Relaxed structures: P63/mmc MoTe2(0001) on R-3 CrGeTe3(0001)

4 cells of MoTe2(0001) on 1 of CrGeTe3(0001), with [2-1-10] along [2-1-10]; the film is strained by −3.0% and −3.0% in the plane and +2.5% along its normal. The learned potential PET-MAD placed the film on the substrate, for up to three pairs of terminations. DFT then relaxed up to 6 Å on each side of the interface, with the rest of the substrate held and the rest of the film rigid, and the same atoms of each slab alone.

The strained slab of P63/mmc MoTe2(0001) alone (16 Mo and 32 Te atoms), relaxed in r2SCAN+rVV10:
48
Lattice="6.8752 0 0 3.4376 5.9541 0 0 0 38.4" pbc="T T F"
Te 3.529 2.106 6.51
Te 6.968 2.105 6.509
Te 5.248 5.083 6.51
Te 8.685 5.082 6.509
Mo 1.81 1.112 8.341
Mo 5.246 1.112 8.34
Mo 3.528 4.09 8.34
Mo 6.965 4.09 8.34
Te 3.529 2.105 10.177
Te 6.966 2.104 10.177
Te 5.248 5.081 10.178
Te 8.685 5.082 10.176
Te 1.802 1.116 13.712
Te 5.24 1.116 13.712
Te 3.521 4.093 13.712
Te 6.959 4.093 13.712
Mo 3.522 2.108 15.547
Mo 6.959 2.108 15.547
Mo 5.24 5.085 15.547
Mo 8.678 5.085 15.547
Te 1.803 1.116 17.383
Te 5.241 1.116 17.383
Te 3.522 4.093 17.383
Te 6.96 4.093 17.383
Te 3.519 2.109 21.024
Te 6.957 2.109 21.024
Te 5.238 5.086 21.024
Te 8.676 5.086 21.024
Mo 1.801 1.117 22.86
Mo 5.238 1.117 22.86
Mo 3.52 4.095 22.86
Mo 6.957 4.095 22.86
Te 3.52 2.11 24.696
Te 6.957 2.11 24.696
Te 5.239 5.087 24.696
Te 8.676 5.087 24.696
Te 1.795 1.115 28.225
Te 5.233 1.115 28.225
Te 3.514 4.092 28.225
Te 6.952 4.092 28.225
Mo 3.514 2.109 30.061
Mo 6.951 2.109 30.061
Mo 5.232 5.086 30.061
Mo 8.67 5.086 30.061
Te 1.797 1.116 31.891
Te 5.235 1.116 31.891
Te 3.516 4.093 31.891
Te 6.954 4.093 31.891
